Relaxed point defects in BeGeP2 (I-42d)

Each is one defect in a periodic cell, named by the atoms that it adds and removes. Nearby atoms may have rearranged, and its site needn't be the most stable one. Unless it was free, the lattice is the bulk crystal's, which may come from another functional.

One P vacancy (Be12Ge12P23, charge +1), loosely relaxed in r2SCAN:
47
Lattice="2.5924 -7.7772 -5.1993 2.5924 7.7772 -5.1993 7.7772 -2.5924 5.1993" pbc="T T T"
Be 5.209 -2.629 -7.765
Be 4.973 2.82 -7.6
P 6.498 -1.318 -6.608
P 3.881 1.407 -6.502
P 3.933 -3.864 -6.388
Be 7.774 -2.562 -5.275
Be 2.632 -2.605 -5.213
Ge 5.205 0.003 -5.209
Ge 10.334 -0.003 -5.212
Ge 5.181 5.188 -5.171
Ge 5.213 -5.347 -5.024
P 6.633 -3.875 -3.903
P 11.789 -3.932 -3.863
P 3.777 -1.302 -3.909
P 8.923 -1.3 -3.919
P 6.606 1.306 -3.897
P 3.751 3.873 -3.893
Ge 5.203 -7.603 -2.772
Be 7.82 -5.156 -2.604
Ge 5.211 -2.579 -2.612
Ge 10.353 -2.586 -2.618
Be 2.631 0.001 -2.61
Be 7.781 0 -2.624
Ge 5.173 2.588 -2.585
Ge 10.338 2.605 -2.61
Be 7.767 5.191 -2.598
P 9.059 -9.177 -1.308
P 6.499 -6.307 -1.324
P 3.903 -3.999 -1.295
P 9.107 -4.021 -1.29
P 1.325 -1.175 -1.319
P 6.523 -1.177 -1.313
P 3.91 1.127 -1.265
P 9.067 1.163 -1.307
P 6.485 4.018 -1.307
Be 10.14 4.935 -0.217
Be 5.189 -5.184 -0.01
Ge 7.803 -2.591 -0.001
Be 5.241 -0.031 -0.026
Be 10.364 0.006 -0.007
Ge 7.761 2.57 -0.007
P 9.186 -6.466 1.265
P 6.339 -3.863 1.284
P 4.031 -1.271 1.273
P 9.231 -1.301 1.307
P 6.364 1.277 1.317
Ge 7.818 -0.002 2.605

One P vacancy (Be12Ge12P23, charge -1), loosely relaxed in r2SCAN:
47
Lattice="2.5924 -7.7772 -5.1993 2.5924 7.7772 -5.1993 7.7772 -2.5924 5.1993" pbc="T T T"
Be 5.23 -2.583 -7.795
Be 5.08 2.729 -7.644
P 3.931 -3.714 -6.541
P 6.536 -1.469 -6.467
P 3.927 1.379 -6.49
Be 2.628 -2.587 -5.253
Be 7.768 -2.653 -5.181
Ge 5.24 -0.064 -5.194
Be 2.628 2.593 -5.205
Ge 4.92 -5.327 -5.073
P 6.569 -3.955 -3.934
P 11.83 -3.876 -3.901
P 3.765 -1.308 -3.897
P 8.943 -1.312 -3.903
P 6.622 1.304 -3.899
P 3.788 3.886 -3.903
Ge 4.929 -7.629 -2.718
Be 7.752 -5.189 -2.61
Ge 5.233 -2.607 -2.634
Ge 10.373 -2.595 -2.611
Be 2.648 0.026 -2.608
Be 7.788 -0.002 -2.614
Ge 5.18 2.572 -2.574
P 9.094 -9.156 -1.313
P 6.469 -6.385 -1.334
P 3.935 -4.013 -1.288
P 9.064 -4.018 -1.307
P 1.362 -1.167 -1.311
P 6.48 -1.151 -1.302
P 3.855 1.207 -1.263
P 9.104 1.165 -1.308
P 6.508 4.019 -1.305
Be 10.243 5.043 -0.183
Ge 7.755 -7.767 -0.012
Be 5.233 -5.214 -0.017
Ge 2.649 -2.575 0.044
Ge 7.786 -2.572 -0.007
Be 5.155 0.004 -0.023
Ge 7.79 2.586 -0.011
P 9.253 -6.495 1.271
P 6.364 -3.88 1.297
P 9.221 -1.283 1.301
P 3.998 -1.236 1.349
P 6.347 1.298 1.281
Ge 7.809 -5.178 2.588
Be 5.191 -2.576 2.59
Ge 7.813 0.064 2.587

One Be vacancy (Be11Ge12P24, charge -2), relaxed in r2SCAN:
47
Lattice="2.5924 -7.7772 -5.1993 2.5924 7.7772 -5.1993 7.7772 -2.5924 5.1993" pbc="T T T"
Be 5.162 -2.579 -7.828
P 3.895 -3.763 -6.508
P 6.489 -1.422 -6.512
P 3.887 1.42 -6.505
Ge 5.146 -5.204 -5.157
Be 7.789 -2.585 -5.213
Ge 5.184 -0.01 -5.212
P 3.717 -6.552 -3.957
P 6.615 -3.873 -3.907
P 11.839 -3.83 -3.944
P 3.753 -1.3 -3.898
P 8.963 -1.301 -3.9
P 6.606 1.291 -3.891
P 3.765 3.89 -3.908
Ge 5.167 -7.734 -2.631
Be 2.632 -5.223 -2.631
Be 7.772 -5.187 -2.606
Ge 5.181 -2.602 -2.598
Ge 10.392 -2.638 -2.62
Be 2.566 -0.031 -2.584
Be 7.794 -0.007 -2.603
Ge 5.179 2.599 -2.59
P 9.118 -9.238 -1.254
P 6.482 -6.353 -1.293
P 3.895 -4.037 -1.292
P 9.061 -4.017 -1.288
P 1.257 -1.151 -1.255
P 6.487 -1.173 -1.294
P 3.869 1.171 -1.293
P 9.073 1.179 -1.296
P 6.498 4.018 -1.297
Ge 7.805 -7.803 -0.045
Be 5.196 -5.194 0.001
Be 10.369 -5.202 -0.012
Ge 2.584 -2.569 -0.039
Ge 7.776 -2.6 0.026
Be 5.175 -0.003 -0.01
Be 10.365 -0.005 -0.007
Ge 7.808 2.619 0.046
P 9.21 -6.506 1.294
P 6.353 -3.906 1.321
P 4.018 -1.296 1.308
P 9.192 -1.283 1.32
P 6.342 1.298 1.286
Ge 7.835 -5.181 2.614
Be 5.207 -2.569 2.612
Ge 7.721 -0.009 2.625

One Be vacancy (Be11Ge12P24, charge -1, atomic moments summing to 0.6 μB), loosely relaxed in r2SCAN:
47
Lattice="2.5924 -7.7772 -5.1993 2.5924 7.7772 -5.1993 7.7772 -2.5924 5.1993" pbc="T T T"
Be 5.153 -2.572 -7.813
P 3.895 -3.769 -6.491
P 6.481 -1.422 -6.502
P 3.885 1.416 -6.507
Ge 5.163 -5.202 -5.153
Be 7.784 -2.586 -5.21
Ge 5.183 -0.001 -5.205
Be 7.782 2.576 -5.199
Ge 5.171 5.208 -5.186
P 3.737 -6.578 -3.97
P 6.622 -3.877 -3.895
P 11.828 -3.829 -3.939
P 3.756 -1.306 -3.901
P 8.954 -1.305 -3.889
P 6.605 1.296 -3.892
P 3.751 3.891 -3.895
Ge 5.176 -7.743 -2.606
Be 2.617 -5.236 -2.625
Be 7.777 -5.191 -2.597
Ge 5.188 -2.598 -2.6
Ge 10.383 -2.639 -2.612
Be 2.6 0.022 -2.612
Be 7.787 -0.002 -2.601
Ge 5.184 2.602 -2.591
Ge 10.373 2.59 -2.592
Be 7.778 5.172 -2.604
P 9.098 -9.242 -1.323
P 6.499 -6.363 -1.285
P 3.879 -4.03 -1.309
P 9.062 -4.022 -1.282
P 6.486 -1.172 -1.294
P 1.307 -1.147 -1.329
P 3.882 1.181 -1.291
P 9.059 1.179 -1.283
P 6.489 4.016 -1.29
Ge 7.814 -7.819 -0.005
Be 10.367 -5.201 -0.006
Ge 7.776 -2.596 0.015
Be 5.182 -0.003 -0.012
Be 10.372 0.005 -0.016
Ge 7.795 2.621 0.056
P 9.221 -6.497 1.309
P 6.342 -3.905 1.298
P 4.025 -1.282 1.314
P 9.2 -1.275 1.297
P 6.334 1.291 1.295
Ge 7.754 0.003 2.606

One Ge vacancy (Be12Ge11P24, charge -4), loosely relaxed in r2SCAN:
47
Lattice="2.5924 -7.7772 -5.1993 2.5924 7.7772 -5.1993 7.7772 -2.5924 5.1993" pbc="T T T"
Be 5.27 -2.568 -7.766
Be 5.114 2.552 -7.764
Ge 7.711 -0.108 -7.728
P 3.903 -3.755 -6.495
P 6.387 -1.351 -6.396
P 3.958 1.363 -6.405
Be 7.722 -2.56 -5.261
Be 2.645 2.58 -5.263
Ge 5.193 -5.206 -5.192
Be 2.615 -2.55 -5.174
Ge 10.338 -0.002 -5.182
Be 7.741 2.53 -5.158
Ge 5.197 5.151 -5.196
Be 2.595 7.761 -5.19
P 3.841 -1.233 -4.005
P 6.526 1.218 -3.984
P 3.762 -6.505 -3.878
P 6.591 -3.874 -3.895
P 11.793 -3.869 -3.856
P 8.905 -1.311 -3.91
P 3.764 3.868 -3.893
Ge 5.071 -2.554 -2.663
Be 2.641 -0.074 -2.659
Be 7.744 0.063 -2.66
Ge 5.288 2.553 -2.674
Be 7.767 -5.179 -2.607
Be 7.771 5.178 -2.611
Ge 10.416 -2.472 -2.538
P 9.068 -9.202 -1.296
P 6.469 -6.37 -1.315
P 3.891 -4.057 -1.288
P 9.084 -4.003 -1.315
P 1.308 -1.17 -1.296
P 6.477 -1.174 -1.345
P 3.903 1.177 -1.334
P 9.074 1.165 -1.285
P 6.464 4.045 -1.274
Ge 7.77 -2.587 -0.018
Be 5.192 -0.008 -0.047
Ge 7.794 2.63 -0.002
P 9.218 -6.469 1.278
P 6.347 -3.906 1.289
P 4.029 -1.284 1.28
P 9.224 -1.298 1.288
P 6.358 1.295 1.289
Ge 7.784 -5.195 2.596
Ge 7.798 -0.004 2.595

One Ge vacancy (Be12Ge11P24, charge -2, atomic moments summing to 1 μB), loosely relaxed in r2SCAN:
47
Lattice="2.5924 -7.7772 -5.1993 2.5924 7.7772 -5.1993 7.7772 -2.5924 5.1993" pbc="T T T"
Be 5.22 -2.562 -7.786
Ge 7.748 -0.05 -7.792
Be 5.171 2.581 -7.816
P 3.902 -3.738 -6.492
P 6.431 -1.351 -6.476
P 3.946 1.416 -6.505
Ge 5.197 -5.176 -5.195
Be 7.719 -2.555 -5.227
Be 2.653 -2.514 -5.175
Ge 10.36 0.012 -5.192
Be 2.626 2.543 -5.21
Be 7.738 2.534 -5.206
Ge 5.187 5.158 -5.208
P 3.876 -1.189 -3.951
P 3.767 -6.487 -3.911
P 6.598 -3.863 -3.884
P 11.787 -3.885 -3.892
P 8.93 -1.309 -3.912
P 6.59 1.26 -3.893
P 3.753 3.873 -3.903
Be 7.778 -5.176 -2.61
Ge 5.096 -2.553 -2.64
Ge 10.401 -2.539 -2.57
Be 2.622 -0.072 -2.624
Be 7.748 -0.029 -2.616
Ge 5.185 2.553 -2.626
Ge 10.38 2.575 -2.596
Be 7.767 5.173 -2.614
P 9.062 -9.201 -1.3
P 6.479 -6.361 -1.321
P 3.887 -4.045 -1.299
P 9.088 -4.013 -1.302
P 1.29 -1.177 -1.287
P 6.473 -1.2 -1.304
P 9.064 1.143 -1.305
P 3.873 1.153 -1.299
P 6.45 4.025 -1.31
Ge 7.774 -2.609 0.002
Be 5.191 -0.013 -0.026
Ge 7.773 2.607 -0.008
Be 10.363 5.176 -0.003
P 9.227 -6.451 1.277
P 6.338 -3.924 1.303
P 4.026 -1.3 1.28
P 9.209 -1.315 1.317
P 6.353 1.288 1.294
Ge 7.792 0.004 2.607

One Ge vacancy (Be12Ge11P24, charge -3, atomic moments summing to 0.5 μB), loosely relaxed in r2SCAN:
47
Lattice="2.5924 -7.7772 -5.1993 2.5924 7.7772 -5.1993 7.7772 -2.5924 5.1993" pbc="T T T"
Be 5.216 -2.573 -7.789
Ge 7.743 -0.054 -7.775
Be 5.16 2.561 -7.784
P 3.891 -3.751 -6.493
P 6.407 -1.364 -6.473
P 3.965 1.357 -6.465
Ge 5.206 -5.188 -5.208
Be 2.612 -2.552 -5.163
Be 7.711 -2.544 -5.213
Ge 10.348 0 -5.186
Be 2.659 2.549 -5.209
Be 7.745 2.538 -5.15
Ge 5.19 5.151 -5.198
Be 2.595 7.765 -5.2
P 3.836 -1.235 -4
P 6.542 1.218 -3.973
P 3.77 -6.487 -3.904
P 6.585 -3.865 -3.882
P 11.784 -3.874 -3.882
P 8.909 -1.291 -3.895
P 3.777 3.864 -3.881
Ge 5.071 -2.543 -2.653
Ge 5.284 2.539 -2.662
Be 7.768 -5.177 -2.606
Ge 10.39 -2.52 -2.567
Be 2.637 -0.078 -2.649
Be 7.75 0.063 -2.637
Ge 10.378 2.579 -2.598
Be 7.769 5.176 -2.605
P 9.069 -9.202 -1.299
P 6.471 -6.358 -1.307
P 3.898 -4.05 -1.28
P 9.075 -4.01 -1.303
P 1.305 -1.174 -1.293
P 6.475 -1.171 -1.334
P 3.9 1.171 -1.332
P 9.089 1.151 -1.28
P 6.446 4.053 -1.279
Ge 7.766 -2.585 -0.009
Be 5.188 -0.007 -0.04
Ge 7.779 2.618 -0.006
P 9.215 -6.477 1.287
P 6.347 -3.907 1.298
P 4.028 -1.293 1.283
P 9.221 -1.307 1.304
P 6.35 1.294 1.291
Ge 7.794 0.001 2.594

One Ge vacancy (Be12Ge11P24, charge -1, atomic moments summing to 1.5 μB), loosely relaxed in r2SCAN:
47
Lattice="2.5924 -7.7772 -5.1993 2.5924 7.7772 -5.1993 7.7772 -2.5924 5.1993" pbc="T T T"
Be 5.199 -2.573 -7.79
Ge 7.752 -0.034 -7.774
Be 5.186 2.567 -7.802
P 3.896 -3.761 -6.504
P 6.47 -1.425 -6.477
P 3.9 1.445 -6.481
Ge 5.192 -5.184 -5.193
Be 2.609 -2.582 -5.218
Be 7.762 -2.578 -5.198
Ge 10.358 -0.003 -5.197
Be 2.602 2.576 -5.194
Be 7.755 2.565 -5.219
Ge 5.19 5.168 -5.203
P 3.765 -6.496 -3.903
P 6.613 -3.881 -3.892
P 11.798 -3.878 -3.893
P 3.768 -1.284 -3.924
P 8.942 -1.307 -3.899
P 6.609 1.292 -3.907
P 3.753 3.886 -3.897
Be 7.777 -5.187 -2.609
Ge 5.16 -2.567 -2.631
Ge 10.398 -2.554 -2.565
Be 2.62 0.001 -2.628
Be 7.755 -0.011 -2.623
Ge 5.195 2.569 -2.632
P 9.064 -9.208 -1.3
P 6.484 -6.357 -1.309
P 3.89 -4.024 -1.314
P 9.076 -4.017 -1.307
P 1.313 -1.178 -1.314
P 6.479 -1.174 -1.303
P 3.885 1.17 -1.302
P 9.066 1.16 -1.308
P 6.469 4.022 -1.313
Ge 7.775 -2.6 -0.005
Be 0.007 -0.006 -0.015
Be 5.182 -0.005 -0.017
Ge 7.777 2.605 -0.001
P 9.212 -6.483 1.294
P 6.342 -3.903 1.294
P 4.017 -1.297 1.294
P 9.196 -1.293 1.305
P 6.349 1.294 1.292
Ge 7.78 -5.194 2.589
Be 5.177 -2.599 2.585
Ge 7.772 0 2.601

One interstitial P atom (Be12Ge12P25, charge +1), loosely relaxed in r2SCAN:
49
Lattice="2.5924 -7.7772 -5.1993 2.5924 7.7772 -5.1993 7.7772 -2.5924 5.1993" pbc="T T T"
Be 5.262 -2.686 -7.755
P 3.94 -3.713 -6.451
P 6.492 -1.407 -6.517
P 3.941 1.426 -6.508
Ge 5.357 -5.053 -5.242
Be 2.621 -2.527 -5.193
Be 7.84 -2.536 -5.245
Ge 5.216 0.016 -5.188
Be 2.629 2.568 -5.223
Ge 5.245 5.157 -5.126
P 6.718 -3.774 -3.89
P 3.784 -1.26 -3.868
P 8.995 -1.276 -3.943
P 6.666 1.291 -3.899
P 3.79 3.837 -3.894
P 11.633 -4.249 -3.787
P 4.023 -6.136 -3.743
Ge 5.238 -7.768 -2.563
Be 7.81 -5.134 -2.606
Ge 5.222 -2.555 -2.583
Ge 10.422 -2.588 -2.648
Be 2.62 0.041 -2.576
Be 7.82 -0.026 -2.623
Ge 5.238 2.572 -2.61
Be 7.834 5.155 -2.55
Be 2.604 -5.045 -2.509
P 9.052 -8.974 -1.35
P 6.444 -6.218 -1.315
P 9.103 -3.979 -1.295
P 1.396 -1.245 -1.304
P 6.522 -1.147 -1.284
P 9.096 1.126 -1.316
P 3.935 1.17 -1.28
P 6.517 4.005 -1.295
P 3.936 -3.97 -1.24
Ge 7.725 -7.606 -0.005
Be 5.192 -5.139 0.028
Ge 7.804 -2.578 0.016
Be 5.184 -0.056 0.011
Ge 7.677 2.444 -0.042
Be 10.316 4.372 0.065
P 9.932 -9.297 0.623
P 9.229 -6.405 1.302
P 6.383 -3.861 1.333
P 9.241 -1.283 1.313
P 6.274 1.242 1.311
P 4.068 -1.3 1.368
Ge 7.79 -5.185 2.599
Ge 7.865 0.102 2.552

One interstitial P atom (Be12Ge12P25, charge +3), loosely relaxed in r2SCAN:
49
Lattice="2.5924 -7.7772 -5.1993 2.5924 7.7772 -5.1993 7.7772 -2.5924 5.1993" pbc="T T T"
Be 5.291 -2.59 -7.801
Ge 7.845 -0.096 -7.741
P 3.929 -3.692 -6.523
P 6.509 -1.446 -6.462
P 3.929 1.394 -6.468
Ge 5.301 -5.08 -5.297
Be 2.651 -2.569 -5.203
Be 7.82 -2.612 -5.206
Ge 5.248 -0.005 -5.161
Be 2.632 2.617 -5.195
P 12.084 -1.439 -4.064
P 3.931 -6.46 -3.918
P 6.658 -3.87 -3.875
P 3.799 -1.293 -3.892
P 8.95 -1.317 -3.88
P 6.664 1.299 -3.884
P 3.809 3.887 -3.901
P 11.804 -3.887 -3.85
Be 7.803 -5.191 -2.613
Ge 5.232 -2.565 -2.593
Be 2.668 0.026 -2.632
Be 7.803 0.003 -2.58
Ge 5.228 2.586 -2.614
Ge 10.384 2.576 -2.591
Be 7.79 5.115 -2.597
Be 2.649 -5.126 -2.547
Ge 10.283 -2.639 -2.477
P 1.442 -1.238 -1.377
P 9.057 -9.129 -1.319
P 6.431 -6.284 -1.348
P 3.954 -4.002 -1.285
P 6.518 -1.151 -1.28
P 3.936 1.168 -1.305
P 9.113 1.158 -1.286
P 6.498 4.013 -1.295
P 9.026 -4.074 -1.22
Be 0.188 -0.151 -0.156
Ge 7.675 -7.678 -0.032
Be 5.198 -5.174 0.014
Ge 2.671 -2.614 0.031
Ge 7.787 -2.568 0.039
Be 5.234 0.023 -0.001
Ge 7.787 2.581 -0.042
P 9.22 -6.455 1.253
P 6.39 -3.896 1.318
P 4.109 -1.289 1.317
P 9.262 -1.293 1.303
P 6.393 1.307 1.316
Ge 7.873 0.042 2.577

One interstitial P atom (Be12Ge12P25, charge -1), loosely relaxed in r2SCAN:
49
Lattice="2.5924 -7.7772 -5.1993 2.5924 7.7772 -5.1993 7.7772 -2.5924 5.1993" pbc="T T T"
Be 5.218 -2.444 -7.898
Ge 8.016 -0.224 -7.537
P 3.867 -3.508 -6.645
P 3.894 1.464 -6.492
P 6.479 -1.482 -6.379
Ge 5.134 -4.869 -5.282
Ge 5.194 0.04 -5.172
Be 7.739 2.622 -5.204
Be 7.799 -2.591 -5.122
P 4.467 -7.647 -4.267
P 3.38 -5.853 -4.252
P 11.79 -3.788 -3.96
P 3.736 -1.232 -3.876
P 8.941 -1.244 -3.886
P 6.585 1.358 -3.867
P 3.744 3.948 -3.908
P 6.626 -3.823 -3.829
Be 7.756 -5.166 -2.581
Ge 5.168 -2.531 -2.571
Ge 10.365 -2.547 -2.602
Be 7.758 0.048 -2.595
Be 2.54 0.053 -2.584
Ge 5.111 2.62 -2.552
Be 7.817 5.08 -2.585
Be 2.533 -5.036 -2.522
P 9.007 -9.16 -1.385
P 1.228 -1.15 -1.361
P 3.873 -3.964 -1.27
P 9.033 -3.95 -1.288
P 6.449 -1.081 -1.283
P 9.051 1.21 -1.307
P 6.462 4.043 -1.282
P 6.501 -6.31 -1.236
P 3.757 1.218 -1.181
Ge 7.806 -7.738 0.015
Be 10.359 -5.094 -0.023
Ge 2.582 -2.499 0.029
Ge 7.742 -2.514 0.016
Be 5.139 0.044 0.045
Be 10.362 0.055 -0.014
Ge 7.753 2.631 0.017
P 9.22 -6.409 1.305
P 6.33 -3.884 1.273
P 9.192 -1.225 1.309
P 6.309 1.336 1.304
P 4.194 -1.396 1.368
Ge 7.747 -5.16 2.526
Ge 7.765 0.09 2.598
Be 7.681 -2.541 5.084

One interstitial P atom (Be12Ge12P25, charge -3), loosely relaxed in r2SCAN:
49
Lattice="2.5924 -7.7772 -5.1993 2.5924 7.7772 -5.1993 7.7772 -2.5924 5.1993" pbc="T T T"
Be 5.121 -2.663 -7.759
Ge 7.771 -0.001 -7.789
P 3.959 1.47 -6.616
P 6.446 -1.451 -6.485
P 4.008 -3.613 -6.166
Be 7.798 -2.591 -5.222
Ge 5.125 0.026 -5.208
Ge 10.348 0.003 -5.169
Ge 5.352 -5.096 -5.056
Be 12.895 -2.635 -5.142
Be 2.607 -2.481 -5.08
P 3.797 -6.472 -3.916
P 11.779 -3.942 -3.869
P 8.9 -1.287 -3.881
P 6.612 1.329 -3.949
P 3.688 3.885 -3.949
P 6.826 -3.901 -3.786
P 3.606 -1.095 -3.814
Be 2.658 -5.159 -2.672
Ge 5.184 -2.528 -2.733
Be 7.896 -5.307 -2.616
Ge 10.367 -2.609 -2.613
Be 7.74 0.024 -2.636
Ge 5.173 2.64 -2.646
Be 2.338 0.28 -2.509
P 9.144 -4.169 -1.362
P 3.903 -3.986 -1.356
P 6.456 -1.133 -1.361
P 3.847 1.249 -1.352
P 9.043 1.189 -1.37
P 6.486 4.147 -1.413
P 6.5 -6.334 -1.308
P 1.238 -1.133 -1.294
P 8.97 -9.266 -1.202
Ge 7.74 -2.712 -0.225
Be 10.416 0.021 -0.173
Be 5.17 -5.158 -0.062
Be 5.116 0.015 -0.149
Ge 7.716 2.661 -0.099
Ge 2.575 -2.582 -0.031
P 9.357 -1.547 0.838
P 6.264 1.293 1.096
P 6.318 -3.863 1.228
P 4.027 -1.231 1.231
P 9.217 -6.446 1.299
P 8.251 0.32 1.33
Be 5.206 -2.512 2.503
Ge 7.744 -5.15 2.552
Ge 8.428 -0.511 3.405

One interstitial P atom (Be12Ge12P25, charge +2, atomic moments summing to 0.5 μB), loosely relaxed in r2SCAN:
49
Lattice="2.5924 -7.7772 -5.1993 2.5924 7.7772 -5.1993 7.7772 -2.5924 5.1993" pbc="T T T"
Be 5.24 -2.623 -7.811
Ge 7.86 -0.095 -7.723
P 3.911 -3.726 -6.509
P 6.49 -1.459 -6.484
P 3.926 1.398 -6.471
Ge 5.315 -5.075 -5.283
Be 2.644 -2.563 -5.208
Be 7.825 -2.599 -5.217
Ge 5.25 0 -5.175
Be 2.621 2.609 -5.206
P 12.296 -1.256 -4.014
P 3.998 -6.43 -3.888
P 11.789 -3.979 -3.896
P 6.683 -3.856 -3.879
P 3.796 -1.284 -3.893
P 8.965 -1.316 -3.899
P 6.668 1.296 -3.89
P 3.796 3.867 -3.899
Be 7.808 -5.195 -2.61
Ge 5.242 -2.558 -2.602
Ge 10.355 -2.646 -2.573
Be 2.651 0.025 -2.622
Be 7.818 -0.009 -2.602
Ge 5.232 2.579 -2.613
Be 7.777 5.122 -2.6
Be 2.628 -5.019 -2.477
P 9.065 -9.17 -1.333
P 6.465 -6.299 -1.321
P 3.973 -3.973 -1.252
P 9.064 -4.049 -1.263
P 1.398 -1.191 -1.346
P 6.523 -1.147 -1.289
P 9.106 1.149 -1.304
P 3.933 1.163 -1.304
P 6.505 3.996 -1.29
Be 10.366 4.956 -0.15
Ge 7.728 -7.707 -0.017
Be 5.215 -5.18 0.017
Ge 2.633 -2.597 0.036
Ge 7.798 -2.578 0.013
Be 5.215 -0.009 0.001
Ge 7.765 2.527 -0.018
P 9.219 -6.408 1.289
P 6.376 -3.869 1.309
P 4.09 -1.309 1.323
P 9.253 -1.296 1.294
P 6.354 1.263 1.315
Ge 7.771 -5.161 2.613
Ge 7.84 0.009 2.578

One interstitial Be atom (Be13Ge12P24, charge +2), relaxed in r2SCAN:
49
Lattice="2.5924 -7.7772 -5.1993 2.5924 7.7772 -5.1993 7.7772 -2.5924 5.1993" pbc="T T T"
Be 5.171 -2.605 -7.789
Ge 7.766 -0.008 -7.786
Be 5.184 2.565 -7.814
P 3.881 -3.776 -6.504
P 6.448 -1.42 -6.491
P 3.897 1.445 -6.482
Ge 5.165 -5.189 -5.183
Be 7.729 -2.595 -5.195
Be 12.932 -2.603 -5.196
Ge 5.162 -0.006 -5.175
Ge 10.363 -0.027 -5.205
Be 2.598 2.58 -5.185
Be 7.788 2.566 -5.212
Be 2.598 5.189 -5.137
P 3.746 -6.516 -3.898
P 6.6 -3.899 -3.893
P 11.72 -3.88 -3.874
P 3.735 -1.314 -3.885
P 8.928 -1.304 -3.894
P 6.614 1.295 -3.888
P 3.811 3.871 -3.881
Be 7.755 -5.192 -2.597
Ge 5.188 -2.596 -2.607
Be 2.604 0.016 -2.616
Be 7.754 -0.034 -2.6
Be 7.777 5.168 -2.604
Ge 10.308 -2.542 -2.519
Ge 5.208 2.523 -2.532
P 9.059 -9.234 -1.3
P 6.484 -6.372 -1.293
P 3.919 -4.066 -1.326
P 9.053 -4.037 -1.283
P 1.273 -1.263 -1.265
P 6.474 -1.17 -1.291
P 3.857 1.143 -1.268
P 9.069 1.242 -1.255
P 6.44 4.051 -1.305
Be 10.372 -5.192 -0.014
Ge 2.712 -2.643 0.008
Ge 7.771 -2.588 0
Be 5.178 -0.02 -0.007
Ge 7.643 2.619 0.033
P 9.218 -6.519 1.277
P 6.329 -3.885 1.281
P 4.033 -1.289 1.324
P 9.19 -1.292 1.316
P 6.303 1.263 1.326
Ge 7.772 -5.207 2.486
Ge 7.759 -0.015 2.61

One interstitial Ge atom (Be12Ge13P24, charge +4), loosely relaxed in r2SCAN:
49
Lattice="2.5924 -7.7772 -5.1993 2.5924 7.7772 -5.1993 7.7772 -2.5924 5.1993" pbc="T T T"
Ge 7.781 0.001 -7.783
Be 5.19 2.557 -7.821
Be 5.222 -2.598 -7.697
P 3.871 -3.763 -6.5
P 6.444 -1.376 -6.469
P 3.904 1.463 -6.476
Ge 5.167 -5.164 -5.179
Be 7.694 -2.587 -5.189
Ge 10.375 -0.043 -5.227
Ge 5.138 0.002 -5.146
Ge 2.566 5.109 -5.129
P 3.771 -6.509 -3.896
P 6.597 -3.889 -3.889
P 11.686 -3.805 -3.907
P 3.714 -1.331 -3.868
P 8.95 -1.339 -3.913
P 6.638 1.274 -3.885
P 3.917 3.885 -3.784
Be 7.687 -0.147 -2.671
Be 2.665 0.108 -2.688
Be 7.74 -5.179 -2.592
Ge 5.182 -2.608 -2.603
Be 7.795 5.161 -2.603
Ge 5.255 2.43 -2.466
Ge 10.248 -2.51 -2.433
P 9.069 -9.225 -1.331
P 6.5 -6.381 -1.292
P 3.948 -4.111 -1.336
P 9.032 -4.05 -1.263
P 1.312 -1.335 -1.272
P 6.457 -1.177 -1.288
P 8.966 1.255 -1.334
P 6.39 4.098 -1.337
P 3.841 1.123 -1.23
Be 10.353 -10.293 -0.015
Be 5.216 -5.232 -0.015
Be 10.368 -5.192 -0.016
Ge 2.847 -2.668 0.038
Ge 7.762 -2.583 -0.011
Be 5.19 -0.014 -0.001
Be 10.353 -0.04 0.006
Ge 7.531 2.674 0.031
P 9.236 -6.556 1.249
P 6.323 -3.875 1.262
P 4.078 -1.264 1.347
P 9.165 -1.269 1.313
P 6.277 1.276 1.337
Ge 7.773 -5.227 2.375
Ge 7.752 0.019 2.606

One interstitial Ge atom (Be12Ge13P24, charge +2), loosely relaxed in r2SCAN:
49
Lattice="2.5924 -7.7772 -5.1993 2.5924 7.7772 -5.1993 7.7772 -2.5924 5.1993" pbc="T T T"
Be 5.292 -2.501 -7.72
P 6.522 -1.367 -6.451
P 3.941 1.395 -6.546
P 3.885 -3.809 -6.448
Be 2.663 2.51 -5.314
Ge 5.222 -5.205 -5.168
Be 7.755 -2.573 -5.179
Ge 5.185 0.009 -5.174
Ge 10.339 0.013 -5.154
P 3.761 -6.476 -3.886
P 6.636 -3.891 -3.89
P 11.767 -3.838 -3.933
P 3.765 -1.313 -3.904
P 8.928 -1.294 -3.874
P 6.628 1.303 -3.895
P 3.885 3.911 -3.932
Ge 5.208 -7.744 -2.596
Be 2.614 -5.169 -2.616
Be 7.786 -5.192 -2.594
Ge 5.196 -2.602 -2.615
Ge 10.339 -2.591 -2.583
Be 2.622 -0.033 -2.602
Be 7.741 -0.027 -2.61
Ge 5.19 2.538 -2.583
P 9.025 1.216 -1.367
P 6.366 4.112 -1.375
P 6.497 -6.336 -1.285
P 3.903 -4.02 -1.31
P 9.07 -4.032 -1.293
P 6.474 -1.173 -1.306
P 1.304 -1.144 -1.305
P 3.88 1.146 -1.298
P 8.969 -9.309 -1.191
Ge 2.67 -2.526 -0.058
Ge 7.636 2.71 -0.12
Be 5.188 -5.18 -0.008
Be 10.363 -5.175 -0.001
Ge 7.745 -2.615 -0.026
Be 0.038 0.004 0.005
Be 5.194 -0.008 -0.032
P 9.215 -6.479 1.307
P 6.337 -3.89 1.299
P 9.17 -1.36 1.332
P 4.042 -1.254 1.302
P 6.336 1.271 1.303
Ge 9.236 1.288 1.305
Ge 7.803 -5.152 2.575
Be 5.161 -2.595 2.564
Ge 7.632 -0.142 2.727
